Relaxed surfaces of WTi5O13 (P2/m)

Miller indices refer to the conventional cell with roughly a = 12.5 Å, b = 3.8 Å, c = 10.2 Å, beta = 100.9°. A slab's termination, or an adsorbate's site, needn't be the most stable one. Unless it was free, the lattice is the bulk crystal's, which may come from another functional.

A (001) slab (26 O, 10 Ti and 2 W atoms), relaxed in r2SCAN:
38
Lattice="3.7682 0 0 0 12.4083 0 0 0 23.0703" pbc="T T F"
O 0 8.086 7.41
O 1.884 1.882 7.517
O 0 4.212 7.518
O 1.884 5.864 7.529
O 1.884 10.308 7.53
O 0 11.96 7.517
Ti 0 6.273 7.837
Ti 0 9.899 7.837
Ti 1.884 0.058 7.904
Ti 1.884 3.705 7.905
O 1.884 3.793 9.653
O 0 6.302 9.67
O 0 9.87 9.669
O 1.884 12.379 9.652
Ti 1.884 0.117 11.535
O 1.884 1.881 11.535
Ti 1.884 3.646 11.536
O 0 4.267 11.536
O 1.884 5.985 11.535
W 0 6.212 11.535
O 0 8.086 11.535
W 0 9.959 11.535
O 1.884 10.186 11.535
O 0 11.905 11.535
O 1.884 3.792 13.419
O 0 6.302 13.401
O 0 9.869 13.4
O 1.884 12.378 13.417
Ti 1.884 0.058 15.165
Ti 1.884 3.705 15.166
Ti 0 6.272 15.234
Ti 0 9.898 15.234
O 1.884 5.863 15.541
O 1.884 10.307 15.541
O 1.884 1.881 15.553
O 0 4.211 15.553
O 0 11.96 15.552
O 0 8.085 15.661

A (001) slab with H2O added as an adsorbate (2 H, 53 O, 20 Ti and 4 W atoms), relaxed in r2SCAN with the first 48 atoms held:
79
Lattice="7.5363 0 0 0 12.4083 0 0 0 23.0703" pbc="T T F"
O 0 8.086 6.16
O 3.768 8.086 6.16
O 1.884 1.882 6.267
O 5.652 1.882 6.267
O 0 4.212 6.268
O 3.768 4.212 6.268
O 1.884 5.864 6.279
O 5.652 5.864 6.279
O 1.884 10.308 6.28
O 5.652 10.308 6.28
O 0 11.96 6.267
O 3.768 11.96 6.267
Ti 0 6.273 6.587
Ti 3.768 6.273 6.587
Ti 0 9.899 6.587
Ti 3.768 9.899 6.587
Ti 1.884 0.058 6.654
Ti 5.652 0.058 6.654
Ti 1.884 3.705 6.655
Ti 5.652 3.705 6.655
O 1.884 3.793 8.403
O 5.652 3.793 8.403
O 0 6.302 8.42
O 3.768 6.302 8.42
O 0 9.87 8.419
O 3.768 9.87 8.419
O 1.884 12.379 8.402
O 5.652 12.379 8.402
Ti 1.884 0.117 10.285
Ti 5.652 0.117 10.285
O 1.884 1.881 10.285
O 5.652 1.881 10.285
Ti 1.884 3.646 10.286
Ti 5.652 3.646 10.286
O 0 4.267 10.286
O 3.768 4.267 10.286
O 1.884 5.985 10.285
O 5.652 5.985 10.285
W 0 6.212 10.285
W 3.768 6.212 10.285
O 0 8.086 10.285
O 3.768 8.086 10.285
W 0 9.959 10.285
W 3.768 9.959 10.285
O 1.884 10.186 10.285
O 5.652 10.186 10.285
O 0 11.905 10.285
O 3.768 11.905 10.285
O -0.001 9.883 12.146
O 1.907 3.788 12.166
O 5.64 3.777 12.166
O 0.008 6.291 12.154
O 3.753 6.31 12.151
O 3.767 9.868 12.155
O 1.885 12.382 12.17
O 5.65 12.378 12.169
Ti 1.884 0.062 13.917
Ti 5.651 0.053 13.916
Ti 1.904 3.702 13.908
Ti 5.654 3.689 13.911
Ti 7.486 6.25 14.039
Ti 3.748 6.28 13.974
Ti 3.764 9.905 13.983
Ti 7.535 9.917 13.972
O 1.895 1.885 14.313
O 5.652 1.877 14.311
O 0.007 4.202 14.268
O 3.788 4.201 14.311
O 1.921 5.841 14.313
O 5.647 5.873 14.256
O 1.884 10.317 14.302
O 5.647 10.322 14.3
O 0 11.978 14.306
O 3.765 11.962 14.306
O 3.761 8.089 14.43
O 7.524 8.125 14.382
H 1.076 6.105 16.339
O 0.124 6.271 16.307
H 0.037 7.226 16.426

A (001) slab with H2O added as an adsorbate (2 H, 53 O, 20 Ti and 4 W atoms), relaxed in r2SCAN with the first 48 atoms held:
79
Lattice="7.5363 0 0 0 12.4083 0 0 0 23.0703" pbc="T T F"
O 0 8.086 6.16
O 3.768 8.086 6.16
O 1.884 1.882 6.267
O 5.652 1.882 6.267
O 0 4.212 6.268
O 3.768 4.212 6.268
O 1.884 5.864 6.279
O 5.652 5.864 6.279
O 1.884 10.308 6.28
O 5.652 10.308 6.28
O 0 11.96 6.267
O 3.768 11.96 6.267
Ti 0 6.273 6.587
Ti 3.768 6.273 6.587
Ti 0 9.899 6.587
Ti 3.768 9.899 6.587
Ti 1.884 0.058 6.654
Ti 5.652 0.058 6.654
Ti 1.884 3.705 6.655
Ti 5.652 3.705 6.655
O 1.884 3.793 8.403
O 5.652 3.793 8.403
O 0 6.302 8.42
O 3.768 6.302 8.42
O 0 9.87 8.419
O 3.768 9.87 8.419
O 1.884 12.379 8.402
O 5.652 12.379 8.402
Ti 1.884 0.117 10.285
Ti 5.652 0.117 10.285
O 1.884 1.881 10.285
O 5.652 1.881 10.285
Ti 1.884 3.646 10.286
Ti 5.652 3.646 10.286
O 0 4.267 10.286
O 3.768 4.267 10.286
O 1.884 5.985 10.285
O 5.652 5.985 10.285
W 0 6.212 10.285
W 3.768 6.212 10.285
O 0 8.086 10.285
O 3.768 8.086 10.285
W 0 9.959 10.285
W 3.768 9.959 10.285
O 1.884 10.186 10.285
O 5.652 10.186 10.285
O 0 11.905 10.285
O 3.768 11.905 10.285
O 0 6.302 12.149
O 3.768 6.301 12.15
O 0 9.87 12.149
O 3.768 9.87 12.149
O 1.889 3.78 12.171
O 5.647 3.78 12.172
O 1.889 12.391 12.17
O 5.647 12.392 12.17
Ti 1.884 0.05 13.918
Ti 5.651 0.05 13.918
Ti 1.886 3.713 13.918
Ti 5.652 3.713 13.919
Ti 0 6.272 13.984
Ti 3.769 6.272 13.984
Ti -0.001 9.9 13.983
Ti 3.768 9.899 13.984
O 1.867 1.882 14.337
O 5.669 1.881 14.338
O 0.001 4.213 14.283
O 3.769 4.21 14.3
O 1.885 5.859 14.281
O 5.652 5.859 14.282
O 1.884 10.312 14.281
O 5.651 10.312 14.281
O -0.001 11.958 14.282
O 3.767 11.961 14.298
O 0 8.086 14.402
O 3.768 8.086 14.403
H 0.749 1.89 16.125
H 6.788 1.868 16.129
O 0.002 1.876 16.735

A (001) slab with NH3 added as an adsorbate (3 H, 1 N, 52 O, 20 Ti and 4 W atoms), relaxed in r2SCAN with the first 48 atoms held:
80
Lattice="7.5363 0 0 0 12.4083 0 0 0 23.0703" pbc="T T F"
O 0 8.086 6.16
O 3.768 8.086 6.16
O 1.884 1.882 6.267
O 5.652 1.882 6.267
O 0 4.212 6.268
O 3.768 4.212 6.268
O 1.884 5.864 6.279
O 5.652 5.864 6.279
O 1.884 10.308 6.28
O 5.652 10.308 6.28
O 0 11.96 6.267
O 3.768 11.96 6.267
Ti 0 6.273 6.587
Ti 3.768 6.273 6.587
Ti 0 9.899 6.587
Ti 3.768 9.899 6.587
Ti 1.884 0.058 6.654
Ti 5.652 0.058 6.654
Ti 1.884 3.705 6.655
Ti 5.652 3.705 6.655
O 1.884 3.793 8.403
O 5.652 3.793 8.403
O 0 6.302 8.42
O 3.768 6.302 8.42
O 0 9.87 8.419
O 3.768 9.87 8.419
O 1.884 12.379 8.402
O 5.652 12.379 8.402
Ti 1.884 0.117 10.285
Ti 5.652 0.117 10.285
O 1.884 1.881 10.285
O 5.652 1.881 10.285
Ti 1.884 3.646 10.286
Ti 5.652 3.646 10.286
O 0 4.267 10.286
O 3.768 4.267 10.286
O 1.884 5.985 10.285
O 5.652 5.985 10.285
W 0 6.212 10.285
W 3.768 6.212 10.285
O 0 8.086 10.285
O 3.768 8.086 10.285
W 0 9.959 10.285
W 3.768 9.959 10.285
O 1.884 10.186 10.285
O 5.652 10.186 10.285
O 0 11.905 10.285
O 3.768 11.905 10.285
O 0 6.285 12.143
O 0 9.898 12.149
O 1.899 3.778 12.168
O 5.638 3.779 12.168
O 3.768 6.311 12.153
O 3.768 9.866 12.157
O 1.888 12.384 12.172
O 5.648 12.384 12.172
Ti 1.891 0.064 13.918
Ti 5.645 0.065 13.918
Ti 1.885 3.701 13.909
Ti 5.653 3.702 13.908
Ti 3.766 6.268 13.97
Ti -0.001 9.938 13.969
Ti 3.768 9.897 13.985
Ti 7.535 6.288 14.07
O 1.897 1.879 14.325
O 5.639 1.879 14.325
O 0.001 4.166 14.297
O 3.768 4.207 14.324
O 1.898 5.85 14.275
O 5.64 5.849 14.274
O 1.887 10.319 14.308
O 5.649 10.319 14.308
O 0 11.979 14.309
O 3.768 11.962 14.313
O 3.767 8.085 14.443
O 7.535 8.127 14.358
N 0.003 6.249 16.332
H 0.028 5.3 16.684
H 6.706 6.708 16.679
H 0.813 6.751 16.673

A (001) slab (52 O, 20 Ti and 4 W atoms), relaxed in HSE06+D4 with the first 48 atoms held:
76
Lattice="7.5363 0 0 0 12.4083 0 0 0 23.0703" pbc="T T F"
O 0 8.086 6.16
O 3.768 8.086 6.16
O 1.884 1.882 6.267
O 5.652 1.882 6.267
O 0 4.212 6.268
O 3.768 4.212 6.268
O 1.884 5.864 6.279
O 5.652 5.864 6.279
O 1.884 10.308 6.28
O 5.652 10.308 6.28
O 0 11.96 6.267
O 3.768 11.96 6.267
Ti 0 6.273 6.587
Ti 3.768 6.273 6.587
Ti 0 9.899 6.587
Ti 3.768 9.899 6.587
Ti 1.884 0.058 6.654
Ti 5.652 0.058 6.654
Ti 1.884 3.705 6.655
Ti 5.652 3.705 6.655
O 1.884 3.793 8.403
O 5.652 3.793 8.403
O 0 6.302 8.42
O 3.768 6.302 8.42
O 0 9.87 8.419
O 3.768 9.87 8.419
O 1.884 12.379 8.402
O 5.652 12.379 8.402
Ti 1.884 0.117 10.285
Ti 5.652 0.117 10.285
O 1.884 1.881 10.285
O 5.652 1.881 10.285
Ti 1.884 3.646 10.286
Ti 5.652 3.646 10.286
O 0 4.267 10.286
O 3.768 4.267 10.286
O 1.884 5.985 10.285
O 5.652 5.985 10.285
W 0 6.212 10.285
W 3.768 6.212 10.285
O 0 8.086 10.285
O 3.768 8.086 10.285
W 0 9.959 10.285
W 3.768 9.959 10.285
O 1.884 10.186 10.285
O 5.652 10.186 10.285
O 0 11.905 10.285
O 3.768 11.905 10.285
O 0 6.306 12.134
O 3.768 6.306 12.134
O 0 9.865 12.133
O 3.768 9.865 12.133
O 1.884 3.792 12.153
O 5.652 3.792 12.153
O 1.884 12.378 12.151
O 5.652 12.378 12.151
Ti 1.884 0.058 13.881
Ti 5.652 0.058 13.881
Ti 1.884 3.704 13.882
Ti 5.652 3.704 13.882
Ti 0 6.273 13.953
Ti 3.768 6.273 13.953
Ti 0 9.897 13.953
Ti 3.768 9.897 13.953
O 1.884 1.881 14.249
O 5.652 1.881 14.249
O 1.884 5.866 14.246
O 5.652 5.866 14.246
O 1.884 10.305 14.246
O 5.652 10.305 14.246
O 0 4.22 14.26
O 3.768 4.22 14.26
O 0 11.951 14.26
O 3.768 11.951 14.26
O 0 8.085 14.359
O 3.768 8.085 14.359

A (001) slab with H2O added as an adsorbate (2 H, 53 O, 20 Ti and 4 W atoms), relaxed in HSE06+D4 with the first 48 atoms held:
79
Lattice="7.5363 0 0 0 12.4083 0 0 0 23.0703" pbc="T T F"
O 0 8.086 6.16
O 3.768 8.086 6.16
O 1.884 1.882 6.267
O 5.652 1.882 6.267
O 0 4.212 6.268
O 3.768 4.212 6.268
O 1.884 5.864 6.279
O 5.652 5.864 6.279
O 1.884 10.308 6.28
O 5.652 10.308 6.28
O 0 11.96 6.267
O 3.768 11.96 6.267
Ti 0 6.273 6.587
Ti 3.768 6.273 6.587
Ti 0 9.899 6.587
Ti 3.768 9.899 6.587
Ti 1.884 0.058 6.654
Ti 5.652 0.058 6.654
Ti 1.884 3.705 6.655
Ti 5.652 3.705 6.655
O 1.884 3.793 8.403
O 5.652 3.793 8.403
O 0 6.302 8.42
O 3.768 6.302 8.42
O 0 9.87 8.419
O 3.768 9.87 8.419
O 1.884 12.379 8.402
O 5.652 12.379 8.402
Ti 1.884 0.117 10.285
Ti 5.652 0.117 10.285
O 1.884 1.881 10.285
O 5.652 1.881 10.285
Ti 1.884 3.646 10.286
Ti 5.652 3.646 10.286
O 0 4.267 10.286
O 3.768 4.267 10.286
O 1.884 5.985 10.285
O 5.652 5.985 10.285
W 0 6.212 10.285
W 3.768 6.212 10.285
O 0 8.086 10.285
O 3.768 8.086 10.285
W 0 9.959 10.285
W 3.768 9.959 10.285
O 1.884 10.186 10.285
O 5.652 10.186 10.285
O 0 11.905 10.285
O 3.768 11.905 10.285
O 0.007 6.292 12.136
O 3.75 6.312 12.133
O 0.001 9.881 12.127
O 3.767 9.868 12.137
O 1.911 3.786 12.153
O 5.644 3.773 12.151
O 1.885 12.385 12.156
O 5.652 12.377 12.155
Ti 5.657 0.046 13.882
Ti 1.885 0.065 13.884
Ti 1.915 3.701 13.876
Ti 5.656 3.674 13.877
Ti 3.733 6.285 13.945
Ti 0.001 9.909 13.944
Ti 7.46 6.238 14.009
Ti 3.764 9.91 13.953
O 0.01 4.22 14.224
O 5.656 5.888 14.214
O 1.899 1.888 14.265
O 5.659 1.875 14.263
O 3.802 4.205 14.267
O 1.94 5.838 14.28
O 7.525 8.133 14.333
O 1.887 10.319 14.259
O 5.649 10.327 14.257
O 0.003 11.972 14.264
O 3.767 11.953 14.263
O 3.758 8.093 14.377
H 1.096 6.129 16.273
O 0.148 6.311 16.252
H 0.077 7.269 16.337

A (001) slab with NH3 added as an adsorbate (3 H, 1 N, 52 O, 20 Ti and 4 W atoms), relaxed in HSE06+D4 with the first 48 atoms held:
80
Lattice="7.5363 0 0 0 12.4083 0 0 0 23.0703" pbc="T T F"
O 0 8.086 6.16
O 3.768 8.086 6.16
O 1.884 1.882 6.267
O 5.652 1.882 6.267
O 0 4.212 6.268
O 3.768 4.212 6.268
O 1.884 5.864 6.279
O 5.652 5.864 6.279
O 1.884 10.308 6.28
O 5.652 10.308 6.28
O 0 11.96 6.267
O 3.768 11.96 6.267
Ti 0 6.273 6.587
Ti 3.768 6.273 6.587
Ti 0 9.899 6.587
Ti 3.768 9.899 6.587
Ti 1.884 0.058 6.654
Ti 5.652 0.058 6.654
Ti 1.884 3.705 6.655
Ti 5.652 3.705 6.655
O 1.884 3.793 8.403
O 5.652 3.793 8.403
O 0 6.302 8.42
O 3.768 6.302 8.42
O 0 9.87 8.419
O 3.768 9.87 8.419
O 1.884 12.379 8.402
O 5.652 12.379 8.402
Ti 1.884 0.117 10.285
Ti 5.652 0.117 10.285
O 1.884 1.881 10.285
O 5.652 1.881 10.285
Ti 1.884 3.646 10.286
Ti 5.652 3.646 10.286
O 0 4.267 10.286
O 3.768 4.267 10.286
O 1.884 5.985 10.285
O 5.652 5.985 10.285
W 0 6.212 10.285
W 3.768 6.212 10.285
O 0 8.086 10.285
O 3.768 8.086 10.285
W 0 9.959 10.285
W 3.768 9.959 10.285
O 1.884 10.186 10.285
O 5.652 10.186 10.285
O 0 11.905 10.285
O 3.768 11.905 10.285
O 0 6.286 12.124
O 3.769 6.313 12.135
O 0 9.894 12.131
O 3.768 9.864 12.14
O 1.898 3.777 12.154
O 5.638 3.778 12.154
O 1.888 12.385 12.158
O 5.649 12.385 12.158
Ti 1.89 0.066 13.885
Ti 5.646 0.065 13.885
Ti 1.883 3.701 13.875
Ti 5.652 3.7 13.876
Ti 3.767 6.268 13.941
Ti 0 9.932 13.94
Ti 7.534 6.285 14.036
Ti 3.768 9.896 13.955
O 1.899 5.852 14.23
O 5.639 5.854 14.233
O 1.895 1.879 14.275
O 5.642 1.879 14.275
O 0 4.18 14.256
O 3.768 4.217 14.282
O -0.001 8.126 14.307
O 1.887 10.317 14.265
O 5.649 10.316 14.265
O 0 11.967 14.267
O 3.768 11.953 14.269
O 3.767 8.086 14.392
N 0.009 6.264 16.279
H 0.006 5.319 16.641
H 0.839 6.743 16.604
H 6.73 6.756 16.619
